Relaxed surfaces of Re3C (R-3c)

Miller indices refer to the conventional cell with roughly a = 5.0 Å, c = 14.0 Å. A slab's termination, or an adsorbate's site, needn't be the most stable one. Unless it was free, the lattice is the bulk crystal's, which may come from another functional.

A (0001) slab (12 C and 36 Re atoms), relaxed in r2SCAN:
48
Lattice="5.0577 0 0 0 8.7602 0 0 0 28.1058" pbc="T T F"
C 5.023 0.002 7.4
Re 4.341 1.553 8.435
Re 4.081 7.364 8.436
Re 1.627 3.085 8.538
Re 4.167 4.269 8.517
Re 1.872 5.785 8.542
Re 1.632 8.588 8.468
C 2.536 1.445 9.347
C 0.004 5.851 9.428
Re 0.823 1.416 10.626
Re 0.82 7.369 10.619
Re 3.452 0.021 10.655
Re 3.334 2.985 10.671
Re 0.907 4.351 10.652
Re 3.332 5.768 10.671
C 5.054 2.904 11.848
C 2.541 7.318 11.8
Re 1.717 0.062 12.896
Re 4.135 1.439 12.899
Re 1.736 2.861 12.907
Re 4.242 4.459 12.916
Re 1.607 5.848 12.904
Re 4.27 7.231 12.905
C 0 0 14.053
C 2.529 4.38 14.053
Re 0.788 1.529 15.2
Re 3.451 2.912 15.201
Re 0.816 4.302 15.19
Re 3.322 5.899 15.199
Re 0.922 7.322 15.206
Re 3.341 8.698 15.21
C 2.517 1.442 16.305
C 0.004 5.856 16.258
Re 1.726 2.992 17.435
Re 1.724 5.775 17.435
Re 4.237 1.391 17.487
Re 4.15 4.409 17.454
Re 4.234 7.345 17.48
Re 1.605 8.74 17.45
C 5.053 2.909 18.678
C 2.522 7.315 18.759
Re 3.426 0.172 19.638
Re 3.186 2.975 19.564
Re 0.891 4.491 19.589
Re 3.431 5.675 19.568
Re 0.977 1.397 19.669
Re 0.717 7.207 19.67
C 0.035 8.758 20.705

A (0001) slab (6 C and 18 Re atoms), relaxed in r2SCAN with the first 8 atoms held:
24
Lattice="5.0577 0 0 -2.5289 4.3801 0 0 0 26.9737" pbc="T T F"
C 0 2.92 11.789
Re 1.725 0.067 12.921
Re 4.137 1.46 12.921
Re 1.725 2.853 12.921
C 0 0 14.053
Re 0.804 1.527 15.185
Re -1.608 2.92 15.185
Re 0.804 4.313 15.185
C 0 0 7.385
Re -0.658 1.506 8.484
Re 1.554 3.058 8.484
Re -0.896 4.197 8.484
C 2.529 1.46 9.355
Re 3.437 0.032 10.674
Re 0.838 1.387 10.674
Re 3.311 2.961 10.674
C 2.529 1.46 16.263
Re 1.606 0.034 17.474
Re 4.226 1.374 17.474
Re 1.755 2.973 17.474
C 0 2.92 18.667
Re 3.44 0.11 19.595
Re 0.904 1.346 19.595
Re 3.243 2.924 19.595

A (11-23) slab (20 C and 60 Re atoms), relaxed in r2SCAN:
80
Lattice="8.7602 0 0 -2.9201 10.3737 0 0 0 25.5596" pbc="T T F"
C 5.649 4.072 7.656
C 1.959 5.603 7.82
C 0.068 2.356 8.103
Re 3.717 4.325 8.113
C -1.536 7.562 8.141
Re 3.354 6.969 8.206
C 3.864 0.278 8.327
Re 4.957 1.922 8.27
Re 7.435 0.956 8.441
Re 5.835 6.078 8.374
Re 0.034 6.167 8.418
Re 1.596 0.992 8.459
Re 1.235 3.88 8.608
Re -0.148 9.02 8.646
Re 2.769 9.378 8.575
Re 7.319 3.784 8.672
Re 5.825 9.064 8.659
C 4.347 3.9 9.957
Re 2.91 2.37 10.343
Re 0.145 2.238 10.441
Re -1.383 7.407 10.388
Re 1.356 7.468 10.365
Re 4.362 7.505 10.469
C 2.823 8.971 10.51
Re 5.794 2.383 10.556
Re 0.039 5.022 10.666
Re -1.46 10.173 10.665
Re 4.482 10.288 10.714
Re 2.908 5.134 10.802
Re 5.882 5.063 10.759
Re 1.302 10.361 10.751
C 5.837 6.925 11.711
C 7.321 1.697 11.754
Re 1.528 3.515 12.455
Re -0.015 8.667 12.456
Re 4.456 3.542 12.578
Re 2.971 8.77 12.564
Re 7.256 3.57 12.684
Re 5.78 8.749 12.707
C 0 4.932 12.78
C -1.46 10.119 12.78
Re 2.981 1.114 12.853
Re 1.504 6.293 12.875
Re 5.789 1.094 12.996
Re 4.305 6.322 12.982
Re 0.015 1.197 13.104
Re -1.528 6.348 13.104
C 2.923 2.939 13.849
C 1.439 8.166 13.806
Re 5.852 4.73 14.758
Re 2.878 4.8 14.8
Re 1.358 9.949 14.846
Re 4.538 9.876 14.809
Re -0.039 4.842 14.893
Re -1.461 10.065 14.894
C 5.937 0.892 15.05
Re 2.966 7.481 15.004
Re 4.398 2.359 15.091
Re -0.145 7.626 15.119
Re 7.404 2.395 15.195
Re 1.383 2.456 15.172
Re 5.85 7.493 15.217
C 4.413 5.963 15.602
Re 0.148 0.843 16.914
Re 2.935 0.799 16.9
Re 1.441 6.08 16.888
Re 5.991 0.486 16.985
Re -1.235 5.984 16.952
Re -0.034 3.696 17.141
Re -1.596 8.871 17.101
Re 1.325 8.908 17.118
Re 2.925 3.785 17.185
C 4.896 9.586 17.232
Re 3.803 7.941 17.29
C 1.536 2.302 17.418
Re 5.406 2.895 17.353
Re 5.043 5.538 17.446
C -0.068 7.508 17.457
C 6.802 4.261 17.739
C 3.111 5.791 17.904

A (10-14) slab (8 C and 24 Re atoms), relaxed in r2SCAN:
32
Lattice="5.0577 0 0 0 7.3902 0 0 0 24.2793" pbc="T T F"
Re 0.729 1.512 7.612
Re 4.328 5.207 7.612
C 2.571 0.739 7.72
C 2.487 4.434 7.72
Re 3.324 2.607 8.206
Re 1.734 6.302 8.206
Re 4.19 0.05 8.904
Re 0.867 3.745 8.904
Re 1.836 1.185 9.976
Re 3.221 4.88 9.976
C 5.054 0.496 10.755
Re 4.101 2.352 10.78
C 0.004 4.191 10.755
Re 0.957 6.047 10.78
Re 1.701 3.435 11.702
Re 3.357 7.13 11.702
Re 0.828 0.961 12.577
Re 4.23 4.656 12.577
C 2.525 0.206 13.524
Re 3.486 2.044 13.5
C 2.533 3.901 13.524
Re 1.572 5.739 13.5
Re 0.692 3.211 14.304
Re 4.365 6.906 14.304
Re 1.661 0.651 15.376
Re 3.396 4.346 15.376
Re 4.263 1.79 16.074
Re 0.795 5.485 16.074
C 5.016 3.657 16.56
C 0.042 7.353 16.56
Re 1.8 2.884 16.667
Re 3.258 6.579 16.667

A (01-12) slab (12 C and 36 Re atoms), relaxed in r2SCAN:
48
Lattice="5.3884 0 0 0 10.1154 0 0 0 25.5635" pbc="T T F"
Re 0.792 3.779 7.434
Re 3.487 3.801 7.438
Re 5.112 1.675 8.543
Re 2.405 5.888 8.568
Re 2.372 0.933 8.664
Re 5.05 6.656 8.696
C 3.266 7.711 8.728
C 0.583 9.972 8.72
C 3.342 2.679 9.024
C 0.635 4.902 9.026
Re 1.54 8.434 9.698
Re 4.226 9.261 9.696
Re 1.511 3.204 9.909
Re 4.204 4.383 9.921
Re 0.882 0.809 10.845
Re 3.604 1.604 10.905
Re 0.894 5.984 10.937
Re 3.564 6.746 10.888
Re 2.784 9.299 12.045
Re 0.08 8.388 12.056
Re 0.054 3.343 12.17
Re 2.739 4.274 12.173
C 0.995 10.088 12.745
C 3.656 2.529 12.782
C 0.928 5.085 12.819
C 3.656 7.587 12.782
Re 4.573 0.783 13.391
Re 1.869 1.714 13.393
Re 4.528 5.874 13.519
Re 1.843 6.785 13.507
Re 1.029 9.189 14.626
Re 3.708 3.454 14.659
Re 1.042 4.248 14.718
Re 3.747 8.427 14.676
Re 3.108 0.675 15.643
Re 0.412 1.854 15.655
Re 3.086 5.912 15.868
Re 0.383 6.739 15.865
C 1.289 0.155 16.537
C 3.97 2.379 16.54
C 1.34 5.202 16.844
C 4.045 7.462 16.835
Re 4.94 4.125 16.9
Re 2.262 8.517 16.867
Re 2.2 3.383 17.021
Re 4.907 9.285 16.996
Re 1.131 1.279 18.13
Re 3.825 1.257 18.125

A (10-17) slab (12 C and 36 Re atoms), relaxed in r2SCAN with the first 19 atoms held:
48
Lattice="5.0577 0 0 -2.5289 11.1786 0 0 0 25.408" pbc="T T F"
Re 0.804 8.112 10.809
C 0 0 10.93
Re 1.725 3.067 11.05
Re -1.608 9.385 11.373
Re -0.804 4.525 11.696
C 2.529 7.592 11.817
Re 0.804 10.659 11.937
Re 1.608 5.798 12.26
Re 0.804 0.938 12.583
C 2.529 4.005 12.704
Re -0.804 7.072 12.825
Re 3.449 2.211 13.148
Re 1.725 8.529 13.471
C 2.529 0.418 13.591
Re 0.804 3.485 13.712
Re -0.92 9.803 14.035
Re 3.333 4.942 14.358
C 0 8.009 14.478
Re 1.725 11.076 14.599
Re 0.742 0.276 7.567
C 0.039 10.694 7.888
Re 3.36 1.425 8.038
Re 1.843 7.893 8.413
Re 0.919 2.581 8.521
Re -0.805 9.026 8.799
C 0.006 7.124 8.895
Re 3.154 3.976 9.12
Re 1.664 10.306 9.21
Re 0.896 5.451 9.675
Re 1.797 0.488 9.972
C -0.043 3.649 9.979
Re 3.371 6.711 10.08
Re 4.126 1.815 10.488
Re 0.921 6.156 14.895
Re 1.687 1.295 15.316
Re 3.245 7.537 15.447
C 0.02 4.346 15.481
Re 4.156 2.53 15.697
Re 0.861 8.93 16.171
Re 1.88 3.93 16.329
C -0.032 0.88 16.497
Re -1.746 10.178 16.607
Re 3.195 0.107 17.012
Re -0.862 5.537 17.003
Re 1.668 6.599 17.429
C 2.456 8.512 17.518
Re -0.729 7.835 17.835
C 2.577 4.824 17.886

A (11-26) slab (14 C and 42 Re atoms), relaxed in r2SCAN:
56
Lattice="7.3902 0 0 -3.4614 8.0474 0 0 0 25.2554" pbc="T T F"
C 3.949 3.228 7.184
C 0.119 3.321 7.366
Re 1.187 6.967 7.395
Re 1.992 3.971 7.48
Re 3.276 1.327 7.565
Re 5.796 2.509 7.938
Re 4.591 5.015 8.007
Re 3.295 8.01 8.019
Re 1 1.971 8.872
Re -0.222 4.584 9.047
Re -1.311 7.436 8.972
C 0.513 6.506 9.173
C 4.213 6.634 9.167
Re 2.381 5.565 9.506
Re 4.661 0.45 9.562
Re 3.469 3.168 9.552
Re 6.011 2.656 10.605
Re 4.921 5.273 10.634
Re 3.64 7.878 10.737
C 0.469 1.764 10.875
C 4.161 1.808 11.017
Re 2.3 0.899 11.231
Re 1.184 3.682 11.204
Re -0.004 6.445 11.232
Re 2.555 5.955 12.324
Re 4.907 0.441 12.36
Re 3.606 3.176 12.39
C 0.701 5.07 12.628
C 4.396 5.07 12.628
Re -0.044 1.651 12.895
Re -1.152 4.184 12.932
Re -2.203 6.963 12.865
Re 2.564 1.193 14.024
Re 1.406 3.695 14.023
Re 0.219 6.458 14.052
C 0.703 0.284 14.238
C 4.395 0.328 14.381
Re 5.153 2.262 14.519
Re 3.871 4.867 14.622
Re 2.781 7.483 14.65
Re 0.202 1.642 15.693
Re -0.978 4.575 15.75
Re -2.066 6.971 15.704
C 4.579 3.505 16.088
C 0.89 3.633 16.082
Re 1.624 5.556 16.209
Re 2.713 2.704 16.283
Re 3.863 0.122 16.383
Re 5.497 2.129 17.236
Re 4.201 5.124 17.248
Re 2.997 7.63 17.318
Re 1.588 0.765 17.69
Re -0.589 6.168 17.776
Re 0.216 3.172 17.86
C 1.283 6.818 17.89
C -2.546 6.912 18.072
